Relaxed point defects in PbCa12O13 (I4/m)

Each is one defect in a periodic cell, named by the atoms that it adds and removes. Nearby atoms may have rearranged, and its site needn't be the most stable one. Unless it was free, the lattice is the bulk crystal's, which may come from another functional.

One interstitial Pb atom (Ca36O39Pb4, charge +1, atomic moments summing to 0.6 μB), loosely relaxed in r2SCAN:
79
Lattice="6.1584 -6.1584 -7.2548 -6.1584 -6.1584 -7.2548 6.1584 6.1584 -7.2548" pbc="T T T"
O 6.208 -6.091 -19.435
O 3.65 -6.658 -16.99
Pb 6.188 -6.114 -16.974
O 5.66 -3.653 -16.954
Ca 8.069 -3.291 -17.018
Ca 3.323 -4.244 -16.935
O 8.005 -3.378 -14.798
Ca 7.577 -0.824 -14.66
Pb 0.049 -12.252 -14.561
Ca 3.702 -6.642 -14.63
O 0.567 -2.429 -14.564
O 9.913 -0.392 -14.603
Ca 1.895 -9.444 -14.48
O 1.399 -7.081 -14.538
Ca 0.982 -4.734 -14.534
O 3.357 -4.279 -14.525
Ca 5.694 -3.75 -14.504
Ca 2.922 -1.927 -14.478
O 5.268 -1.398 -14.528
Pb 8.474 -2.719 -12.614
O 3.654 -6.73 -12.17
Ca -0.464 -9.867 -12.103
O 1.883 -9.489 -12.123
O -0.922 -7.536 -12.091
Ca 1.386 -7.088 -12.132
Ca -1.357 -5.147 -12.092
O 0.998 -4.731 -12.126
Ca 3.306 -4.238 -12.105
O 5.485 -3.616 -12.051
Ca 0.578 -2.35 -12.12
O 2.861 -1.859 -12.097
Ca 5.214 -1.356 -12.098
O 7.501 -0.711 -12.071
Ca 10.049 -0.316 -12.119
Ca 2.416 0.479 -12.106
O 4.752 0.983 -12.089
Ca 7.122 1.465 -12.087
O 9.508 1.942 -12.098
O -1.596 -2.76 -12.04
Ca 7.23 -4.558 -11.142
O 6.202 -6.105 -9.778
O -3.281 -8.067 -9.651
Ca -0.888 -7.554 -9.692
O 1.456 -7.069 -9.74
Ca 3.797 -6.591 -9.717
Ca 0.974 -4.725 -9.733
O 3.299 -4.236 -9.665
Ca -1.893 -2.836 -9.693
O 0.53 -2.461 -9.696
Ca 2.831 -1.829 -9.686
Ca 7.541 -0.949 -9.701
O 2.509 0.519 -9.697
Ca 4.783 0.99 -9.685
O 7.127 1.468 -9.679
O 4.327 3.392 -9.741
Ca 6.692 3.807 -9.704
O -1.357 -5.188 -9.648
O 5.187 -1.355 -9.645
Ca -3.527 -5.818 -9.458
Ca 5.457 -3.601 -9.467
O 8.027 -3.364 -9.484
Ca 0.501 -2.412 -7.365
Ca 4.411 3.382 -7.41
O 0.984 -4.698 -7.29
O -1.866 -2.799 -7.264
O 2.82 -1.845 -7.271
O -0.036 -0.037 -7.343
O 4.751 1.042 -7.261
O -3.562 -5.682 -7.2
Ca -1.323 -5.172 -7.223
Ca 3.283 -4.204 -7.235
O 5.608 -3.58 -7.204
Ca 5.189 -1.296 -7.223
Ca 2.408 0.512 -7.244
Pb -0.268 -0.357 -5.075
Ca -1.966 -2.94 -4.867
O 0.45 -2.478 -4.902
Ca 2.901 -1.875 -4.845
O 2.616 0.362 -4.801

O in place of one Ca atom (Ca35O40Pb3, charge -2), loosely relaxed in r2SCAN:
78
Lattice="6.1584 -6.1584 -7.2548 -6.1584 -6.1584 -7.2548 6.1584 6.1584 -7.2548" pbc="T T T"
Ca 3.324 -4.278 -16.961
O 3.671 -6.674 -16.942
O 5.656 -3.67 -16.946
Ca 8.072 -3.307 -16.899
O 0.428 -9.52 -14.544
O 1.42 -6.84 -14.516
Ca 3.72 -6.703 -14.517
Ca 0.974 -4.683 -14.515
O 3.37 -4.286 -14.519
Ca 5.681 -3.787 -14.517
O 8.051 -3.352 -14.522
O 0.512 -2.376 -14.518
Ca 2.915 -1.956 -14.515
O 5.22 -1.448 -14.518
Ca 7.512 -0.981 -14.517
O 9.766 -0.533 -14.517
Ca -0.365 -9.908 -12.197
Ca 1.422 -7.198 -12.184
O -0.93 -7.578 -12.114
O 3.67 -6.674 -12.091
Ca -1.371 -5.18 -12.104
O 0.965 -4.717 -12.089
Ca 3.328 -4.276 -12.077
O 5.658 -3.671 -12.095
Ca 8.071 -3.305 -12.143
O -1.842 -2.812 -12.122
Ca 0.502 -2.381 -12.068
O 2.848 -1.907 -12.07
Ca 5.209 -1.403 -12.086
O 7.566 -0.947 -12.103
Ca 9.93 -0.488 -12.117
O 0.038 0.007 -12.102
Ca 2.415 0.53 -12.13
O 4.746 0.953 -12.094
Ca 7.102 1.377 -12.07
O 9.471 1.851 -12.091
O 1.936 -9.509 -11.872
O 8.095 -3.352 -9.915
O -3.31 -8.067 -9.706
Ca -0.949 -7.559 -9.693
O 1.409 -7.107 -9.676
Ca 3.772 -6.643 -9.662
Ca -3.743 -5.628 -9.651
O -1.413 -5.205 -9.684
Ca 0.942 -4.784 -9.706
O 3.311 -4.307 -9.69
O 0.528 -2.499 -9.688
Ca 2.886 -1.921 -9.658
O 5.229 -1.418 -9.666
Pb 0.022 -0.002 -9.68
O 2.53 0.47 -9.663
Ca 4.787 0.979 -9.673
O 7.122 1.44 -9.686
O 4.315 3.348 -9.66
Ca 6.662 3.777 -9.712
Ca 5.787 -3.75 -9.58
Ca -1.95 -2.859 -9.629
Ca 7.582 -1.043 -9.594
Pb -5.985 -6.122 -7.262
O -3.618 -5.902 -7.263
Ca -1.462 -5.149 -7.262
O 0.887 -4.781 -7.262
Ca 3.119 -4.333 -7.263
O 5.134 -3.654 -7.252
O -1.717 -2.788 -7.263
Ca 0.494 -2.376 -7.262
O 2.795 -1.86 -7.26
Ca 5.303 -1.36 -7.262
O 0.024 0.022 -7.261
Ca 2.423 0.47 -7.263
O 4.754 0.991 -7.261
Ca 4.27 3.349 -7.263
Ca -1.95 -2.86 -4.899
Ca 2.883 -1.923 -4.863
O 2.53 0.47 -4.864
O 0.525 -2.497 -4.836
Pb 0.022 0 -4.846
O 0.038 0.005 -2.419

O in place of one Ca atom (Ca35O40Pb3, charge -4), relaxed in r2SCAN:
78
Lattice="6.1584 -6.1584 -7.2548 -6.1584 -6.1584 -7.2548 6.1584 6.1584 -7.2548" pbc="T T T"
O 3.653 -6.732 -16.879
Ca 3.221 -4.347 -16.853
Ca 8.11 -3.307 -16.868
O 5.629 -3.654 -16.806
Pb 0.21 -11.47 -14.557
O 8.07 -3.359 -14.573
Ca 3.723 -6.723 -14.484
Ca 0.925 -4.747 -14.512
O 3.35 -4.288 -14.481
Ca 5.666 -3.789 -14.517
O 0.541 -2.483 -14.529
Ca 2.829 -1.897 -14.529
O 5.198 -1.416 -14.519
Ca 7.505 -0.964 -14.533
O 9.736 -0.514 -14.535
O 1.445 -6.884 -14.412
Ca 8.119 -3.293 -12.272
O 5.651 -3.633 -12.219
O -1.794 -2.783 -12.192
Ca 0.498 -2.312 -12.18
O 7.551 -0.984 -12.176
Ca 1.417 -7.188 -12.135
O 3.685 -6.679 -12.067
Ca -1.376 -5.215 -12.128
O 0.965 -4.708 -12.075
Ca 3.29 -4.288 -12.138
O 2.84 -1.898 -12.103
Ca 5.206 -1.364 -12.13
Ca 9.914 -0.447 -12.119
Ca 2.388 0.528 -12.139
O 4.722 0.975 -12.088
O -0.892 -7.514 -11.975
O 0.041 0.034 -12.009
Ca 7.078 1.336 -11.987
O 1.899 -9.51 -11.863
Ca -0.423 -9.934 -11.831
O 9.288 1.767 -11.84
O 8.359 -3.446 -10.18
Ca 5.694 -3.784 -9.93
O 5.172 -1.404 -9.774
O -3.313 -8.055 -9.698
O 1.427 -7.103 -9.665
Ca -3.741 -5.609 -9.668
O -1.369 -5.202 -9.681
Ca 0.949 -4.782 -9.727
O 3.342 -4.284 -9.71
Ca -1.867 -2.872 -9.703
O 0.544 -2.496 -9.716
Ca 2.883 -1.896 -9.7
O 2.505 0.482 -9.682
O 4.305 3.359 -9.685
Ca -0.978 -7.528 -9.636
Ca 3.806 -6.637 -9.646
O 6.166 -6.117 -9.646
Pb 0.004 -0.058 -9.646
Ca 4.804 0.921 -9.644
O 7.052 1.489 -9.623
Ca 6.668 3.826 -9.637
Ca 7.59 -1.43 -9.391
O 6.766 -3.255 -8.155
O -3.575 -5.815 -7.26
Ca -1.456 -5.113 -7.265
O 0.867 -4.768 -7.262
Ca 3.116 -4.353 -7.298
O -1.703 -2.773 -7.264
Ca 0.507 -2.399 -7.255
O 2.76 -1.881 -7.342
Ca 5.391 -1.672 -7.255
Ca 2.47 0.434 -7.283
O 4.74 0.994 -7.262
Ca 4.358 3.41 -7.286
O 0.036 0.001 -7.209
O 4.868 -3.627 -6.468
Ca -1.957 -2.866 -4.891
Ca 2.995 -2.04 -4.911
O 2.536 0.383 -4.925
O 0.525 -2.49 -4.845
Pb 0.098 -0.079 -4.85

O in place of one Ca atom (Ca35O40Pb3, charge -3, atomic moments summing to 0.9 μB), loosely relaxed in r2SCAN:
78
Lattice="6.1584 -6.1584 -7.2548 -6.1584 -6.1584 -7.2548 6.1584 6.1584 -7.2548" pbc="T T T"
O 3.653 -6.692 -16.911
Ca 3.264 -4.308 -16.898
O 5.623 -3.657 -16.87
Ca 8.075 -3.305 -16.875
O 0.885 -9.57 -15.331
Pb 0.175 -11.895 -14.537
Ca 3.705 -6.725 -14.499
Ca 0.941 -4.73 -14.511
O 3.356 -4.292 -14.494
Ca 5.667 -3.788 -14.517
O 8.057 -3.35 -14.548
O 0.525 -2.474 -14.52
Ca 2.851 -1.93 -14.516
O 5.211 -1.435 -14.512
Ca 7.512 -0.958 -14.518
O 9.756 -0.518 -14.516
O 1.412 -6.875 -14.45
Ca 8.089 -3.303 -12.225
O -1.823 -2.797 -12.151
Ca 1.407 -7.192 -12.141
O 3.667 -6.679 -12.074
Ca -1.379 -5.202 -12.112
O 0.957 -4.715 -12.071
Ca 3.292 -4.287 -12.108
O 5.642 -3.654 -12.148
Ca 0.494 -2.344 -12.139
O 2.837 -1.909 -12.075
Ca 5.195 -1.378 -12.11
O 7.552 -0.958 -12.125
Ca 9.913 -0.475 -12.111
O 0.028 0.029 -12.1
Ca 2.395 0.538 -12.128
O 4.737 0.967 -12.077
Ca -0.457 -9.918 -11.992
O -0.935 -7.554 -12.046
Ca 7.095 1.365 -12.029
O 9.403 1.844 -11.982
O 1.887 -9.507 -11.857
O 8.233 -3.353 -10.084
Ca 5.687 -3.776 -9.78
O -3.328 -8.051 -9.689
Ca -0.983 -7.532 -9.653
O 1.403 -7.101 -9.661
Ca 3.772 -6.64 -9.65
O 6.15 -6.146 -9.719
O -1.405 -5.193 -9.673
Ca 0.944 -4.775 -9.701
O 3.322 -4.288 -9.688
Ca -1.903 -2.856 -9.654
O 0.53 -2.489 -9.694
Ca 2.871 -1.904 -9.672
O 5.19 -1.422 -9.706
Pb 0.008 -0.022 -9.667
O 2.508 0.477 -9.663
Ca 4.79 0.943 -9.651
O 7.09 1.441 -9.659
O 4.296 3.349 -9.667
Ca 6.652 3.808 -9.652
Ca -3.775 -5.564 -9.609
Ca 7.578 -1.207 -9.511
Ca -1.455 -5.126 -7.251
O 0.889 -4.765 -7.25
O -1.689 -2.774 -7.254
Ca 0.513 -2.388 -7.251
O 2.801 -1.88 -7.275
Ca 5.38 -1.557 -7.266
O 0.033 0.01 -7.277
Ca 2.454 0.45 -7.269
O 4.744 0.979 -7.258
Ca 4.327 3.381 -7.27
O -3.574 -5.872 -7.224
Ca 3.166 -4.318 -7.235
O 5.173 -3.719 -6.873
Ca -1.967 -2.865 -4.889
Pb 0.038 -0.039 -4.856
O 2.517 0.454 -4.882
O 0.52 -2.489 -4.825
Ca 2.899 -1.923 -4.847

O in place of one Pb atom (Ca36O40Pb2, charge -2), loosely relaxed in r2SCAN:
78
Lattice="6.1584 -6.1584 -7.2548 -6.1584 -6.1584 -7.2548 6.1584 6.1584 -7.2548" pbc="T T T"
O 5.648 -3.673 -16.961
O 3.643 -6.682 -16.942
Ca 3.306 -4.277 -16.941
Ca 8.043 -3.32 -16.938
Ca 1.93 -9.556 -14.51
O 1.424 -7.114 -14.51
Ca 3.762 -6.658 -14.509
Ca 0.978 -4.772 -14.51
O 3.344 -4.295 -14.51
Ca 5.652 -3.782 -14.509
O 8.003 -3.366 -14.51
O 0.522 -2.576 -14.509
Ca 2.773 -1.851 -14.51
O 5.171 -1.445 -14.509
Ca 7.51 -1.006 -14.51
O 9.688 -0.581 -14.509
Ca -0.469 -10.044 -12.203
Ca 0.474 -2.354 -12.171
Ca 9.997 -0.49 -12.197
Ca 2.328 0.448 -12.18
O 1.88 -9.527 -12.107
O -0.986 -7.551 -12.097
Ca 1.377 -7.15 -12.093
O 3.643 -6.682 -12.076
Ca -1.398 -5.178 -12.069
O 0.969 -4.772 -12.086
Ca 3.306 -4.277 -12.079
O 5.648 -3.674 -12.057
Ca 8.043 -3.32 -12.082
O -1.894 -2.831 -12.086
O 2.822 -1.905 -12.089
Ca 5.184 -1.408 -12.072
O 7.55 -0.986 -12.079
O 4.758 0.955 -12.086
Ca 7.124 1.365 -12.08
O 9.496 1.876 -12.1
O 0.021 -0.064 -12.038
O -3.337 -8.063 -9.675
Ca -0.975 -7.566 -9.692
O 1.391 -7.144 -9.685
O -1.4 -5.203 -9.679
Ca 0.966 -4.793 -9.684
O 3.338 -4.283 -9.665
O 8.038 -3.369 -9.658
Ca -1.891 -2.858 -9.683
O 0.503 -2.527 -9.672
Ca 2.851 -1.909 -9.673
O 5.173 -1.393 -9.667
Ca 7.536 -0.993 -9.671
Pb -0.004 -0.021 -9.712
O 2.502 0.499 -9.682
Ca 4.761 0.981 -9.696
O 7.128 1.385 -9.679
O 4.265 3.328 -9.678
Ca 3.838 -6.649 -9.567
Ca -3.829 -5.71 -9.584
Ca 5.689 -3.885 -9.561
Ca 6.632 3.803 -9.593
O -3.554 -5.656 -7.255
Ca -1.364 -5.217 -7.255
O 0.968 -4.757 -7.255
O 5.582 -4.767 -7.255
Ca 3.314 -4.347 -7.255
O 5.748 -3.287 -7.255
O -1.878 -2.822 -7.255
Ca 0.489 -2.4 -7.254
O 2.813 -1.865 -7.255
Ca 5.154 -1.222 -7.254
O -0.011 -0.016 -7.255
Ca 2.354 0.507 -7.255
O 4.714 1.012 -7.255
Ca 4.311 3.378 -7.255
Ca -1.891 -2.858 -4.826
O 0.503 -2.527 -4.836
Ca 2.851 -1.909 -4.837
Pb -0.004 -0.021 -4.797
O 2.501 0.499 -4.827
O 0.021 -0.064 -2.47

O in place of one Pb atom (Ca36O40Pb2, charge -4), loosely relaxed in r2SCAN:
78
Lattice="6.1584 -6.1584 -7.2548 -6.1584 -6.1584 -7.2548 6.1584 6.1584 -7.2548" pbc="T T T"
Pb 6.136 -6.109 -17.009
Ca 3.323 -4.298 -16.992
O 3.673 -6.655 -16.905
O 5.642 -3.686 -16.904
Ca 8.052 -3.274 -16.923
Ca 2.092 -9.429 -14.509
O 1.552 -6.973 -14.507
Ca 3.807 -6.601 -14.508
Ca 1.023 -4.766 -14.509
O 3.33 -4.254 -14.507
Ca 5.617 -3.804 -14.509
O 7.898 -3.483 -14.508
O 0.521 -2.577 -14.509
Ca 2.755 -1.83 -14.509
O 5.079 -1.447 -14.51
Ca 7.347 -1.056 -14.509
O 9.416 -1.11 -14.52
Ca -0.47 -10.179 -12.62
Ca 10.149 -0.391 -12.602
Ca 0.499 -2.36 -12.166
Ca 2.375 0.489 -12.167
O 1.978 -9.504 -12.076
O -0.999 -7.511 -12.1
Ca 1.398 -7.174 -12.1
O 3.674 -6.655 -12.1
Ca -1.389 -5.187 -12.069
O 0.968 -4.764 -12.081
O 5.642 -3.687 -12.113
Ca 8.054 -3.271 -12.096
O -1.835 -2.838 -12.099
O 2.827 -1.903 -12.079
O 7.466 -0.98 -12.075
O 0.117 -0.072 -12.064
O 4.761 0.96 -12.086
Ca 7.123 1.345 -12.065
O 9.442 1.922 -12.107
Pb 6.138 -6.109 -12.01
Ca 3.323 -4.297 -12.027
Ca 5.163 -1.442 -12.031
O -3.332 -8.061 -9.685
Ca -0.996 -7.6 -9.732
O 1.309 -7.138 -9.691
O -1.398 -5.198 -9.678
Ca 0.962 -4.812 -9.698
O 3.283 -4.237 -9.656
O 8.137 -3.346 -9.689
Ca -1.854 -2.797 -9.738
O 0.527 -2.526 -9.671
Ca 2.855 -1.877 -9.691
O 5.159 -1.351 -9.664
Ca 7.556 -1.017 -9.663
O 2.511 0.525 -9.686
Ca 4.77 0.971 -9.695
O 7.127 1.394 -9.682
O 4.323 3.319 -9.669
Ca -3.783 -5.67 -9.597
Ca 6.657 3.798 -9.597
Ca 3.976 -6.557 -9.188
Ca 5.687 -4.025 -9.142
O -3.57 -5.609 -7.255
Ca -1.379 -5.202 -7.254
O 0.897 -4.789 -7.254
Ca 3.089 -4.142 -7.256
O 6.145 -3.074 -7.256
O -1.793 -2.787 -7.254
Ca 0.454 -2.346 -7.254
O 2.809 -1.829 -7.254
Ca 5.199 -1.228 -7.254
O -0.002 -0.03 -7.256
Ca 2.337 0.488 -7.255
O 4.734 0.979 -7.255
Ca 4.327 3.207 -7.256
O 4.845 -5.273 -7.247
Ca -1.854 -2.799 -4.772
O 0.527 -2.527 -4.837
Ca 2.856 -1.878 -4.818
O 2.512 0.525 -4.823
O 0.113 -0.073 -2.446

O in place of one Pb atom (Ca36O40Pb2, charge -1, atomic moments summing to 0.9 μB), loosely relaxed in r2SCAN:
78
Lattice="6.1584 -6.1584 -7.2548 -6.1584 -6.1584 -7.2548 6.1584 6.1584 -7.2548" pbc="T T T"
O 5.656 -3.715 -16.964
O 3.686 -6.671 -16.942
Ca 3.299 -4.273 -16.936
Ca 8.049 -3.315 -16.933
Ca 1.918 -9.565 -14.51
O 1.427 -7.113 -14.509
Ca 3.741 -6.665 -14.51
Ca 0.974 -4.764 -14.51
O 3.345 -4.301 -14.509
Ca 5.645 -3.76 -14.51
O 7.998 -3.369 -14.51
O 0.515 -2.563 -14.509
Ca 2.771 -1.853 -14.509
O 5.177 -1.45 -14.509
Ca 7.515 -0.999 -14.51
O 9.693 -0.584 -14.51
Ca -0.474 -10.023 -12.187
Ca 0.473 -2.363 -12.168
Ca 9.977 -0.49 -12.193
Ca 2.342 0.451 -12.177
O 1.879 -9.523 -12.104
O -0.974 -7.553 -12.089
Ca 1.387 -7.147 -12.094
O 3.686 -6.671 -12.077
Ca -1.404 -5.181 -12.072
O 0.96 -4.766 -12.08
Ca 3.299 -4.273 -12.083
O 5.656 -3.715 -12.055
Ca 8.049 -3.315 -12.087
O -1.893 -2.832 -12.082
O 2.82 -1.904 -12.085
Ca 5.183 -1.414 -12.076
O 7.549 -0.978 -12.072
O 4.756 0.947 -12.079
Ca 7.124 1.375 -12.085
O 9.495 1.877 -12.098
O 0.007 -0.041 -11.891
O -3.338 -8.062 -9.679
Ca -0.975 -7.573 -9.687
O 1.391 -7.137 -9.692
O -1.403 -5.211 -9.685
Ca 0.966 -4.784 -9.68
O 3.336 -4.282 -9.666
O 8.037 -3.364 -9.661
Ca -1.897 -2.865 -9.676
O 0.494 -2.486 -9.677
Ca 2.858 -1.912 -9.667
O 5.184 -1.394 -9.675
Ca 7.545 -0.989 -9.67
Pb -0.002 -0.022 -9.66
O 2.464 0.491 -9.686
Ca 4.754 0.977 -9.692
O 7.119 1.391 -9.684
O 4.266 3.327 -9.682
Ca 3.818 -6.649 -9.571
Ca -3.815 -5.707 -9.587
Ca 5.684 -3.864 -9.577
Ca 6.632 3.794 -9.596
O -3.555 -5.662 -7.255
Ca -1.367 -5.218 -7.255
O 5.627 -4.806 -7.255
O 0.972 -4.748 -7.255
Ca 3.344 -4.349 -7.255
O 5.716 -3.32 -7.255
O -1.878 -2.823 -7.254
Ca 0.498 -2.423 -7.254
O 2.81 -1.861 -7.255
Ca 5.165 -1.241 -7.255
O -0.01 -0.014 -7.255
Ca 2.382 0.508 -7.255
O 4.712 1 -7.255
Ca 4.307 3.379 -7.254
Pb -0.002 -0.022 -4.85
Ca -1.897 -2.865 -4.832
O 0.494 -2.486 -4.832
Ca 2.858 -1.912 -4.842
O 2.464 0.491 -4.824
O 0.007 -0.042 -2.618

O in place of one Pb atom (Ca36O40Pb2, charge -3, atomic moments summing to 0.9 μB), loosely relaxed in r2SCAN:
78
Lattice="6.1584 -6.1584 -7.2548 -6.1584 -6.1584 -7.2548 6.1584 6.1584 -7.2548" pbc="T T T"
Pb 6.151 -6.141 -16.975
Ca 3.32 -4.282 -16.961
O 3.662 -6.664 -16.938
O 5.65 -3.668 -16.938
Ca 8.046 -3.296 -16.936
Ca 1.948 -9.485 -14.509
O 1.48 -7.064 -14.51
Ca 3.781 -6.631 -14.508
Ca 0.997 -4.777 -14.509
O 3.341 -4.278 -14.509
Ca 5.64 -3.789 -14.509
O 7.967 -3.409 -14.51
O 0.525 -2.585 -14.51
Ca 2.763 -1.833 -14.509
O 5.127 -1.442 -14.511
Ca 7.426 -1.021 -14.51
O 9.545 -0.823 -14.512
Ca -0.46 -10.084 -12.359
Ca 10.08 -0.433 -12.36
Ca 0.49 -2.349 -12.171
Ca 2.359 0.473 -12.173
O 1.921 -9.503 -12.087
O -0.979 -7.534 -12.092
Ca 1.397 -7.147 -12.081
O 3.663 -6.664 -12.076
Ca -1.388 -5.182 -12.076
O 0.97 -4.761 -12.084
Ca 3.32 -4.283 -12.059
O 5.65 -3.669 -12.082
Ca 8.046 -3.294 -12.084
O -1.866 -2.822 -12.092
O 2.829 -1.9 -12.085
Ca 5.178 -1.415 -12.057
O 7.519 -0.974 -12.084
O 4.762 0.965 -12.086
Ca 7.128 1.367 -12.076
O 9.47 1.911 -12.092
Pb 6.151 -6.139 -12.043
O 0.089 -0.056 -12.016
O -3.33 -8.057 -9.678
Ca -0.982 -7.573 -9.708
O 1.362 -7.133 -9.683
O -1.397 -5.193 -9.678
Ca 0.97 -4.792 -9.687
O 3.312 -4.249 -9.672
O 8.078 -3.344 -9.677
Ca -1.876 -2.825 -9.707
O 0.515 -2.52 -9.675
Ca 2.857 -1.883 -9.684
O 5.179 -1.376 -9.673
Ca 7.555 -0.988 -9.686
O 2.515 0.518 -9.682
Ca 4.772 0.976 -9.689
O 7.129 1.398 -9.679
O 4.292 3.335 -9.674
Ca -3.8 -5.685 -9.593
Ca 6.647 3.811 -9.594
Ca 3.914 -6.596 -9.412
Ca 5.697 -3.929 -9.4
O -3.568 -5.625 -7.255
Ca -1.376 -5.193 -7.255
O 0.941 -4.752 -7.254
Ca 3.235 -4.213 -7.256
O 5.873 -3.293 -7.253
O -1.848 -2.8 -7.255
Ca 0.471 -2.369 -7.255
O 2.809 -1.854 -7.254
Ca 5.203 -1.272 -7.255
O -0.006 -0.017 -7.253
Ca 2.362 0.493 -7.255
O 4.731 0.996 -7.255
Ca 4.308 3.303 -7.256
O 5.049 -5.409 -7.247
Ca -1.875 -2.826 -4.804
O 0.515 -2.519 -4.835
Ca 2.857 -1.883 -4.823
O 2.514 0.52 -4.828
O 0.086 -0.055 -2.491

Ca in place of one O atom (Ca37O38Pb3, charge +2), loosely relaxed in r2SCAN:
78
Lattice="6.1584 -6.1584 -7.2548 -6.1584 -6.1584 -7.2548 6.1584 6.1584 -7.2548" pbc="T T T"
O 3.648 -6.711 -17.039
Pb 6.535 -5.608 -16.951
Ca 3.296 -4.248 -16.939
O 5.748 -3.552 -16.859
Ca 8.205 -3.103 -16.909
O 6.225 -6.059 -14.91
Ca 3.8 -6.64 -14.58
Ca 1.005 -4.838 -14.583
Ca 2.895 -1.882 -14.56
Ca 7.486 -0.943 -14.581
O 1.449 -7.142 -14.55
O 3.377 -4.289 -14.529
Ca 5.695 -3.701 -14.464
O 8.066 -3.297 -14.503
O 0.567 -2.563 -14.53
O 5.19 -1.394 -14.514
O 9.746 -0.463 -14.529
Ca 1.825 -9.495 -14.445
Pb -0.032 -0.038 -14.295
Ca 0.82 -2.696 -12.322
Ca 9.519 -0.286 -12.321
Ca -0.514 -9.786 -12.11
O 1.868 -9.511 -12.052
O -0.962 -7.551 -12.097
Ca 1.426 -7.116 -12.111
O 3.693 -6.669 -12.108
Ca -1.381 -5.212 -12.084
O 1.03 -4.838 -12.129
Ca 3.431 -4.334 -12.098
O 5.677 -3.651 -12.073
Ca 8.032 -3.327 -12.09
O -1.92 -2.868 -12.115
O 2.869 -1.875 -12.101
Ca 5.198 -1.391 -12.073
O 7.469 -0.946 -12.128
Ca 2.512 0.527 -12.117
O 4.747 0.994 -12.074
Ca 7.035 1.475 -12.097
O 9.48 1.944 -12.097
Ca -0.917 -1.382 -10.96
O 6.162 -6.147 -10.051
O 0.486 -2.502 -9.786
O -3.318 -8.051 -9.681
Ca -0.964 -7.503 -9.685
O 1.439 -7.055 -9.694
Ca 3.858 -6.58 -9.654
Ca 0.981 -4.767 -9.68
O 3.341 -4.236 -9.687
Ca 2.874 -1.891 -9.687
O 5.186 -1.397 -9.668
Ca 7.518 -0.986 -9.689
Ca 4.821 1.005 -9.652
O 7.15 1.41 -9.702
O 4.328 3.39 -9.659
Ca 6.643 3.823 -9.657
Ca -3.876 -5.741 -9.644
O -1.423 -5.234 -9.646
Ca 5.685 -3.805 -9.645
O 7.997 -3.376 -9.634
O 2.576 0.638 -9.601
Ca -2.109 -3.131 -9.448
O 0.962 -4.693 -7.265
Ca 3.306 -4.187 -7.305
Ca 0.487 -2.344 -7.334
O 2.806 -1.844 -7.284
Ca 5.198 -1.364 -7.273
O -3.629 -5.641 -7.196
Ca -1.362 -5.219 -7.217
O 5.635 -3.634 -7.183
O -1.882 -2.819 -7.235
Ca 2.467 0.536 -7.206
O 4.786 0.98 -7.242
Ca 4.301 3.336 -7.241
Pb 0.026 -0.02 -4.966
O 0.491 -2.455 -4.853
Ca -1.88 -2.799 -4.842
Ca 2.825 -1.867 -4.844
O 2.513 0.514 -4.807

Ca in place of one O atom (Ca37O38Pb3, charge +4), loosely relaxed in r2SCAN:
78
Lattice="6.1584 -6.1584 -7.2548 -6.1584 -6.1584 -7.2548 6.1584 6.1584 -7.2548" pbc="T T T"
Pb 6.161 -6.14 -21.594
O 3.696 -6.726 -17.098
Ca 3.305 -4.255 -16.958
O 5.749 -3.594 -16.862
Ca 8.181 -3.139 -16.932
Pb 6.493 -5.669 -16.666
O 1.442 -7.144 -14.57
Ca 3.767 -6.645 -14.566
Ca 1.005 -4.843 -14.616
O 0.539 -2.477 -14.566
Ca 2.89 -1.889 -14.584
Ca 7.482 -0.94 -14.607
O 9.83 -0.454 -14.562
Ca 1.861 -9.47 -14.486
O 6.234 -6.056 -14.513
O 3.367 -4.279 -14.543
O 8.067 -3.296 -14.517
O 5.181 -1.381 -14.528
Ca 5.681 -3.649 -14.433
Ca 0.797 -2.765 -12.36
Ca 9.448 -0.316 -12.357
O -1.862 -2.797 -12.16
O 7.438 -0.939 -12.15
Ca -0.503 -9.755 -12.114
O 1.856 -9.532 -12.082
O -0.948 -7.562 -12.118
Ca 1.439 -7.115 -12.129
O 3.753 -6.66 -12.15
Ca -1.37 -5.224 -12.092
O 1.033 -4.855 -12.148
Ca 3.42 -4.339 -12.11
O 5.679 -3.681 -12.086
Ca 8.041 -3.311 -12.101
O 2.807 -1.847 -12.12
Ca 5.176 -1.385 -12.081
Ca 2.547 0.537 -12.114
O 4.738 0.993 -12.092
Ca 7.02 1.483 -12.115
O 9.526 1.906 -12.12
Ca -0.857 -1.287 -11.052
O 0.429 -2.474 -9.83
O -3.321 -8.055 -9.714
Ca -0.967 -7.502 -9.697
O 1.436 -7.068 -9.708
Ca 3.795 -6.592 -9.657
Ca -3.799 -5.722 -9.657
O -1.429 -5.225 -9.66
Ca 0.974 -4.768 -9.697
O 3.338 -4.238 -9.715
Ca 5.678 -3.747 -9.653
O 8.011 -3.369 -9.677
Ca 2.858 -1.891 -9.7
O 5.181 -1.402 -9.676
Ca 7.525 -0.982 -9.709
Ca 4.817 0.993 -9.665
O 7.149 1.412 -9.724
O 4.321 3.384 -9.701
Ca 6.654 3.769 -9.662
O 2.533 0.621 -9.604
Ca -2.071 -3.084 -9.501
O 0.959 -4.708 -7.278
Ca 3.297 -4.19 -7.327
O -1.889 -2.828 -7.264
Ca 0.487 -2.384 -7.315
O 2.811 -1.853 -7.3
Ca 5.204 -1.379 -7.288
O 4.806 0.979 -7.252
Ca 4.293 3.334 -7.29
O -3.747 -5.662 -7.245
Ca -1.382 -5.22 -7.24
O 5.671 -3.74 -7.234
Ca 2.523 0.533 -7.177
Ca -1.879 -2.805 -4.863
O 0.489 -2.407 -4.898
Ca 2.842 -1.88 -4.863
Pb 0.036 0 -4.821
O 2.493 0.518 -4.831
O 0.004 0.005 -2.027
